Relaxed structures: Fm-3m Na2Se(111) on P4mm BaTiO3(100)

5 cells of Na2Se(111) on 6 of BaTiO3(100), with [1-21] along [010]; the film is strained by +1.7% and −3.6% in the plane and +0.8% along its normal. The learned potential PET-MAD placed the film on the substrate, for up to three pairs of terminations. DFT then relaxed up to 6 Å on each side of the interface, with the rest of the substrate held and the rest of the film rigid, and the same atoms of each slab alone.

The interface (30 Ba, 50 Na, 90 O, 25 Se and 30 Ti atoms), relaxed in r2SCAN+rVV10:
225
Lattice="-7.9523 0 0 -3.9762 -12.1137 0 0 0 50.4" pbc="T T F"
O -9.947 -10.146 6.521
O -5.971 -10.146 6.521
O -9.947 -6.108 6.521
O -5.971 -6.108 6.521
O -5.971 -2.07 6.521
O -1.995 -2.07 6.521
Ba -11.919 -12.093 6.567
Ba -7.943 -12.093 6.567
Ba -7.943 -8.055 6.567
Ba -3.966 -8.055 6.567
Ba -7.943 -4.018 6.567
Ba -3.966 -4.018 6.567
O -7.961 -10.134 8.432
O -3.985 -10.134 8.432
Ti -9.925 -10.039 8.414
Ti -5.949 -10.039 8.414
O -9.943 -8.145 8.424
O -5.966 -8.145 8.424
O -7.961 -6.096 8.432
O -3.985 -6.096 8.432
Ti -5.949 -6.001 8.414
Ti -1.972 -6.001 8.414
O -5.966 -4.107 8.424
O -1.99 -4.107 8.424
O -7.961 -2.058 8.432
O -3.985 -2.058 8.432
Ti -5.949 -1.964 8.414
Ti -1.972 -1.964 8.414
O -5.966 -0.069 8.424
O -1.99 -0.069 8.424
Ba -7.949 -12.1 10.472
Ba -3.973 -12.1 10.472
O -9.943 -10.141 10.462
O -5.966 -10.141 10.462
Ba -7.949 -8.062 10.472
Ba -3.973 -8.062 10.472
O -9.943 -6.103 10.462
O -5.967 -6.103 10.462
Ba -7.949 -4.024 10.472
Ba -3.973 -4.024 10.472
O -5.966 -2.065 10.462
O -1.99 -2.065 10.462
O -7.952 -10.139 12.432
O -3.976 -10.139 12.432
Ti -9.94 -10.026 12.432
Ti -5.964 -10.026 12.432
O -9.94 -8.161 12.432
O -5.964 -8.161 12.432
O -7.952 -6.101 12.432
O -3.976 -6.101 12.432
Ti -5.964 -5.989 12.432
Ti -1.988 -5.989 12.432
O -5.964 -4.123 12.432
O -1.988 -4.123 12.432
O -7.952 -2.063 12.432
O -3.976 -2.063 12.432
Ti -5.964 -1.951 12.432
Ti -1.988 -1.951 12.432
O -5.964 -0.085 12.432
O -1.988 -0.085 12.432
Ba -7.952 -12.101 14.42
Ba -3.976 -12.101 14.42
O -9.94 -10.139 14.42
O -5.964 -10.139 14.42
Ba -7.952 -8.063 14.42
Ba -3.976 -8.063 14.42
O -9.94 -6.101 14.42
O -5.964 -6.101 14.42
Ba -7.952 -4.025 14.42
Ba -3.976 -4.025 14.42
O -5.964 -2.063 14.42
O -1.988 -2.063 14.42
O -7.952 -10.139 16.408
O -3.976 -10.139 16.408
Ti -9.94 -10.026 16.408
Ti -5.964 -10.026 16.408
O -9.94 -8.161 16.408
O -5.964 -8.161 16.408
O -7.952 -6.101 16.408
O -3.976 -6.101 16.408
Ti -5.964 -5.989 16.408
Ti -1.988 -5.989 16.408
O -5.964 -4.123 16.408
O -1.988 -4.123 16.408
O -7.952 -2.063 16.408
O -3.976 -2.063 16.408
Ti -5.964 -1.951 16.408
Ti -1.988 -1.951 16.408
O -5.964 -0.085 16.408
O -1.988 -0.085 16.408
Ba -7.952 -12.101 18.396
Ba -3.976 -12.101 18.396
O -9.94 -10.139 18.396
O -5.964 -10.139 18.396
Ba -7.952 -8.063 18.396
Ba -3.976 -8.063 18.396
O -9.94 -6.101 18.396
O -5.964 -6.101 18.396
Ba -7.952 -4.025 18.396
Ba -3.976 -4.025 18.396
O -5.964 -2.063 18.396
O -1.988 -2.063 18.396
Ti -5.898 -5.987 20.337
Ti -5.91 -1.934 20.338
O -7.988 -10.136 20.384
O -4.016 -10.135 20.387
Ti -9.891 -10.029 20.415
Ti -5.912 -10.004 20.409
O -9.958 -8.158 20.387
O -5.979 -8.145 20.383
O -7.994 -6.104 20.394
O -4.016 -6.103 20.385
Ti -9.884 -6.005 20.377
O -5.98 -4.136 20.373
O -2.006 -4.148 20.392
O -7.988 -2.066 20.388
O -4.017 -2.065 20.384
Ti -1.934 -1.929 20.406
O -5.98 -0.099 20.376
O -2.002 -0.091 20.391
O -5.987 -2.082 22.346
Ba -7.906 -12.079 22.405
Ba -3.989 -12.065 22.432
O -9.96 -10.176 22.353
O -5.992 -10.113 22.369
Ba -7.966 -8.092 22.381
Ba -3.926 -8.095 22.413
O -5.976 -6.095 22.355
O -2.015 -6.134 22.415
Ba -7.983 -4.021 22.358
Ba -3.915 -4.019 22.384
O -2.013 -2.058 22.398
Ti -5.906 -5.954 24.185
Ti -5.907 -1.968 24.181
O -6.009 -8.076 24.311
O -6.018 -4.124 24.261
O -5.986 -0.153 24.29
O -7.98 -10.158 24.373
Ti -9.836 -10.111 24.442
O -4.078 -10.119 24.392
Ti -5.9 -9.897 24.418
O -9.943 -8.27 24.404
O -7.983 -6.112 24.412
O -4.067 -6.116 24.426
Ti -9.878 -6.009 24.38
O -2.009 -4.203 24.401
O -8.002 -2.085 24.423
O -4.071 -2.107 24.404
Ti -1.918 -1.891 24.442
O -2.007 -0.086 24.432
Na -8.011 -4.041 25.714
Na -7.965 -8.006 25.767
Na -3.826 -4.117 25.941
Na -7.706 -11.916 26.037
Na -3.759 -8.295 25.966
Na -4.329 -11.966 26.285
Se -9.988 -10.623 26.998
Se -6.044 -9.624 27.108
Se -9.99 -6.354 27.141
Se -2.122 -2.031 27.078
Se -6.062 -4.297 27.571
Na -4.782 -6.607 28.333
Na -4.807 -1.935 28.333
Na -8.618 -8.737 28.427
Na -8.74 -4.176 28.462
Na -10.126 -11.328 30.014
Na -5.916 -9.254 30.072
Na -1.981 -1.575 30.074
Na -10.003 -6.55 30.275
Na -5.994 -4.192 30.364
Se -4.698 -11.439 31.23
Se -8.675 -9.016 31.23
Se -4.698 -6.594 31.23
Se -8.675 -4.171 31.23
Se -4.698 -1.748 31.23
Na -7.375 -11.44 32.222
Na -3.399 -9.017 32.222
Na -7.375 -6.594 32.222
Na -3.399 -4.171 32.222
Na -7.375 -1.749 32.222
Na -4.672 -11.44 34.156
Na -8.648 -9.018 34.156
Na -4.672 -6.595 34.156
Na -8.648 -4.172 34.156
Na -4.672 -1.749 34.156
Se -7.349 -11.439 35.149
Se -3.373 -9.016 35.149
Se -7.349 -6.594 35.149
Se -3.373 -4.171 35.149
Se -7.349 -1.748 35.149
Na -10.026 -11.44 36.14
Na -6.05 -9.017 36.14
Na -10.026 -6.594 36.14
Na -6.05 -4.171 36.14
Na -2.074 -1.749 36.14
Na -7.323 -11.44 38.075
Na -3.346 -9.018 38.075
Na -7.323 -6.595 38.075
Na -3.347 -4.172 38.075
Na -7.323 -1.749 38.075
Se -10 -11.439 39.067
Se -6.024 -9.016 39.067
Se -10 -6.594 39.067
Se -6.024 -4.171 39.067
Se -2.048 -1.748 39.067
Na -4.734 -11.442 40.059
Na -8.71 -9.019 40.059
Na -4.734 -6.597 40.059
Na -8.71 -4.174 40.059
Na -4.734 -1.751 40.059
Na -9.963 -11.434 41.974
Na -5.987 -9.012 41.974
Na -9.963 -6.589 41.974
Na -5.987 -4.166 41.974
Na -2.011 -1.743 41.974
Se -4.689 -11.439 43.015
Se -8.665 -9.016 43.015
Se -4.689 -6.594 43.015
Se -8.665 -4.171 43.015
Se -4.689 -1.748 43.015
Na -7.369 -11.438 43.914
Na -3.393 -9.015 43.914
Na -7.369 -6.593 43.914
Na -3.393 -4.17 43.914
Na -7.369 -1.747 43.914

The strained slab of Fm-3m Na2Se(111) alone (50 Na and 25 Se atoms), relaxed in r2SCAN+rVV10:
75
Lattice="-7.9523 0 0 -3.9762 -12.1137 0 0 0 30.72" pbc="T T F"
Na -7.351 -11.446 6.603
Na -3.374 -9.02 6.604
Na -7.351 -6.597 6.603
Na -3.375 -4.173 6.604
Na -7.351 -1.753 6.601
Se -10.027 -11.445 7.494
Se -6.052 -9.023 7.494
Se -10.028 -6.6 7.499
Se -6.05 -4.176 7.499
Se -2.074 -1.755 7.495
Na -4.751 -11.446 8.534
Na -8.727 -9.024 8.533
Na -4.752 -6.601 8.532
Na -8.727 -4.179 8.532
Na -4.75 -1.752 8.532
Na -9.999 -11.441 10.439
Na -6.023 -9.019 10.437
Na -10.001 -6.595 10.439
Na -6.02 -4.174 10.439
Na -2.047 -1.751 10.437
Se -4.728 -11.442 11.435
Se -8.704 -9.019 11.435
Se -4.728 -6.596 11.435
Se -8.704 -4.174 11.435
Se -4.728 -1.751 11.435
Na -7.405 -11.442 12.427
Na -3.429 -9.02 12.427
Na -7.405 -6.597 12.427
Na -3.429 -4.174 12.427
Na -7.405 -1.752 12.427
Na -4.702 -11.443 14.361
Na -8.678 -9.02 14.361
Na -4.702 -6.598 14.361
Na -8.678 -4.175 14.361
Na -4.702 -1.752 14.361
Se -7.379 -11.442 15.353
Se -3.403 -9.019 15.353
Se -7.379 -6.596 15.353
Se -3.403 -4.174 15.353
Se -7.379 -1.751 15.353
Na -10.056 -11.442 16.345
Na -6.08 -9.02 16.345
Na -10.056 -6.597 16.345
Na -6.08 -4.174 16.345
Na -2.104 -1.752 16.345
Na -7.353 -11.443 18.28
Na -3.376 -9.02 18.28
Na -7.353 -6.598 18.28
Na -3.376 -4.175 18.28
Na -7.353 -1.752 18.28
Se -10.03 -11.442 19.272
Se -6.054 -9.019 19.272
Se -10.03 -6.596 19.272
Se -6.054 -4.174 19.272
Se -2.078 -1.751 19.272
Na -4.764 -11.445 20.264
Na -8.74 -9.022 20.264
Na -4.764 -6.599 20.264
Na -8.74 -4.177 20.264
Na -4.764 -1.754 20.264
Na -9.993 -11.437 22.179
Na -6.017 -9.014 22.179
Na -9.993 -6.592 22.179
Na -6.017 -4.169 22.179
Na -2.041 -1.746 22.179
Se -4.719 -11.442 23.22
Se -8.695 -9.019 23.22
Se -4.719 -6.596 23.22
Se -8.695 -4.174 23.22
Se -4.719 -1.751 23.22
Na -7.399 -11.441 24.119
Na -3.423 -9.018 24.119
Na -7.399 -6.595 24.119
Na -3.423 -4.173 24.119
Na -7.399 -1.75 24.119

The interface (30 Ba, 50 Na, 90 O, 25 Se and 30 Ti atoms), relaxed in r2SCAN+rVV10:
225
Lattice="-7.9523 0 0 -3.9762 -12.1137 0 0 0 51.2" pbc="T T F"
O -7.856 -10.185 6.698
O -3.88 -10.185 6.698
O -9.894 -8.226 6.72
O -5.917 -8.226 6.72
O -7.856 -6.147 6.698
O -3.88 -6.147 6.698
O -5.917 -4.189 6.72
O -1.941 -4.189 6.72
O -7.856 -2.109 6.698
O -3.88 -2.109 6.698
O -5.917 -0.151 6.72
O -1.941 -0.151 6.72
Ti -10.016 -10.018 6.831
Ti -6.04 -10.018 6.831
Ti -6.04 -5.98 6.831
Ti -2.064 -5.98 6.831
Ti -6.04 -1.942 6.831
Ti -2.064 -1.942 6.831
Ba -7.971 -12.105 8.631
Ba -3.995 -12.105 8.631
Ba -7.971 -8.067 8.631
Ba -3.995 -8.067 8.631
Ba -7.971 -4.029 8.631
Ba -3.995 -4.029 8.631
O -9.918 -10.147 8.711
O -5.942 -10.147 8.711
O -9.918 -6.11 8.711
O -5.942 -6.11 8.711
O -5.942 -2.072 8.711
O -1.966 -2.072 8.711
O -7.904 -10.152 10.698
O -3.928 -10.152 10.698
Ti -10.009 -10.013 10.716
Ti -6.033 -10.013 10.716
O -9.921 -8.179 10.701
O -5.945 -8.179 10.701
O -7.904 -6.114 10.698
O -3.928 -6.114 10.698
Ti -6.033 -5.975 10.716
Ti -2.057 -5.975 10.716
O -5.945 -4.141 10.701
O -1.969 -4.141 10.701
O -7.904 -2.076 10.698
O -3.928 -2.076 10.698
Ti -6.033 -1.937 10.716
Ti -2.057 -1.937 10.716
O -5.945 -0.103 10.701
O -1.969 -0.103 10.701
Ba -7.952 -12.101 12.684
Ba -3.976 -12.101 12.684
O -9.94 -10.139 12.684
O -5.964 -10.139 12.684
Ba -7.952 -8.063 12.684
Ba -3.976 -8.063 12.684
O -9.94 -6.101 12.684
O -5.964 -6.101 12.684
Ba -7.952 -4.025 12.684
Ba -3.976 -4.025 12.684
O -5.964 -2.063 12.684
O -1.988 -2.063 12.684
O -7.952 -10.139 14.672
O -3.976 -10.139 14.672
Ti -9.94 -10.026 14.672
Ti -5.964 -10.026 14.672
O -9.94 -8.161 14.672
O -5.964 -8.161 14.672
O -7.952 -6.101 14.672
O -3.976 -6.101 14.672
Ti -5.964 -5.989 14.672
Ti -1.988 -5.989 14.672
O -5.964 -4.123 14.672
O -1.988 -4.123 14.672
O -7.952 -2.063 14.672
O -3.976 -2.063 14.672
Ti -5.964 -1.951 14.672
Ti -1.988 -1.951 14.672
O -5.964 -0.085 14.672
O -1.988 -0.085 14.672
Ba -7.952 -12.101 16.66
Ba -3.976 -12.101 16.66
O -9.94 -10.139 16.66
O -5.964 -10.139 16.66
Ba -7.952 -8.063 16.66
Ba -3.976 -8.063 16.66
O -9.94 -6.101 16.66
O -5.964 -6.101 16.66
Ba -7.952 -4.025 16.66
Ba -3.976 -4.025 16.66
O -5.964 -2.063 16.66
O -1.988 -2.063 16.66
O -7.952 -10.139 18.648
O -3.976 -10.139 18.648
Ti -9.94 -10.026 18.648
Ti -5.964 -10.026 18.648
O -9.94 -8.161 18.648
O -5.964 -8.161 18.648
O -7.952 -6.101 18.648
O -3.976 -6.101 18.648
Ti -5.964 -5.989 18.648
Ti -1.988 -5.989 18.648
O -5.964 -4.123 18.648
O -1.988 -4.123 18.648
O -7.952 -2.063 18.648
O -3.976 -2.063 18.648
Ti -5.964 -1.951 18.648
Ti -1.988 -1.951 18.648
O -5.964 -0.085 18.648
O -1.988 -0.085 18.648
Ba -7.955 -12.107 20.618
Ba -3.977 -12.11 20.614
O -9.937 -10.148 20.6
O -5.968 -10.144 20.637
Ba -7.957 -8.065 20.607
Ba -3.968 -8.065 20.603
O -9.938 -6.102 20.604
O -5.967 -6.097 20.637
Ba -7.957 -4.025 20.618
Ba -3.971 -4.023 20.614
O -5.96 -2.062 20.634
O -1.985 -2.064 20.637
O -7.939 -10.129 22.647
O -3.988 -10.126 22.612
Ti -5.953 -10.041 22.642
O -9.929 -8.138 22.596
O -7.938 -6.093 22.648
O -3.989 -6.091 22.618
Ti -5.949 -5.996 22.642
O -1.978 -4.113 22.647
O -5.955 -0.061 22.637
Ti -9.944 -10.027 22.657
O -5.969 -8.146 22.659
Ti -1.988 -6.021 22.664
O -5.963 -4.101 22.668
O -7.936 -2.053 22.661
O -3.963 -2.058 22.663
Ti -2.012 -1.988 22.683
Ti -5.986 -1.945 22.676
O -1.989 -0.084 22.678
Ba -3.994 -12.106 24.516
Ba -7.947 -12.028 24.535
O -9.967 -10.099 24.512
Ba -7.917 -8.063 24.513
Ba -3.987 -8.069 24.516
O -9.959 -6.167 24.518
Ba -7.938 -4.094 24.528
Ba -3.993 -4.024 24.521
O -5.942 -10.148 24.593
O -5.945 -6.084 24.595
O -1.98 -2.138 24.603
O -5.962 -1.991 24.604
Na -5.905 -1.289 26.838
Na -5.794 -10.34 26.906
Na -5.798 -5.81 26.901
Na -1.912 -2.778 26.863
Na -9.748 -8.048 27.255
Se -8.414 -10.514 27.905
Se -8.415 -5.6 27.908
Se -4.442 -8.071 27.998
Se -4.446 -3.322 27.973
Se -0.471 -0.707 27.968
Na -11.071 -10.528 28.952
Na -7.104 -8.066 29.02
Na -3.126 -5.611 28.962
Na -7.173 -3.256 29.002
Na -3.205 -0.763 28.992
Na -8.384 -10.489 30.883
Na -4.397 -8.07 30.915
Na -8.384 -5.643 30.885
Na -4.41 -3.233 30.903
Na -0.436 -0.787 30.9
Se -11.066 -10.49 31.903
Se -7.09 -8.067 31.903
Se -3.114 -5.645 31.903
Se -7.09 -3.222 31.903
Se -3.114 -0.799 31.903
Na -5.791 -10.491 32.894
Na -9.767 -8.068 32.894
Na -5.791 -5.645 32.894
Na -1.815 -3.223 32.894
Na -5.791 -0.8 32.894
Na -11.04 -10.491 34.829
Na -7.064 -8.069 34.829
Na -3.088 -5.646 34.829
Na -7.064 -3.223 34.829
Na -3.088 -0.8 34.829
Se -5.765 -10.49 35.821
Se -9.741 -8.067 35.821
Se -5.765 -5.645 35.821
Se -1.789 -3.222 35.821
Se -5.765 -0.799 35.821
Na -8.442 -10.491 36.813
Na -4.466 -8.068 36.813
Na -8.442 -5.645 36.813
Na -4.466 -3.223 36.813
Na -0.489 -0.8 36.813
Na -5.738 -10.491 38.747
Na -9.714 -8.069 38.747
Na -5.738 -5.646 38.747
Na -1.762 -3.223 38.747
Na -5.738 -0.8 38.747
Se -8.416 -10.49 39.74
Se -4.439 -8.067 39.74
Se -8.416 -5.645 39.74
Se -4.439 -3.222 39.74
Se -0.463 -0.799 39.74
Na -11.102 -10.493 40.732
Na -7.126 -8.07 40.732
Na -3.149 -5.648 40.732
Na -7.126 -3.225 40.732
Na -3.149 -0.802 40.732
Na -8.379 -10.485 42.647
Na -4.403 -8.063 42.647
Na -8.379 -5.64 42.647
Na -4.403 -3.217 42.647
Na -0.427 -0.794 42.647
Se -11.057 -10.49 43.688
Se -7.081 -8.067 43.688
Se -3.105 -5.645 43.688
Se -7.081 -3.222 43.688
Se -3.105 -0.799 43.688
Na -5.785 -10.489 44.587
Na -9.761 -8.066 44.587
Na -5.785 -5.644 44.587
Na -1.809 -3.221 44.587
Na -5.785 -0.798 44.587
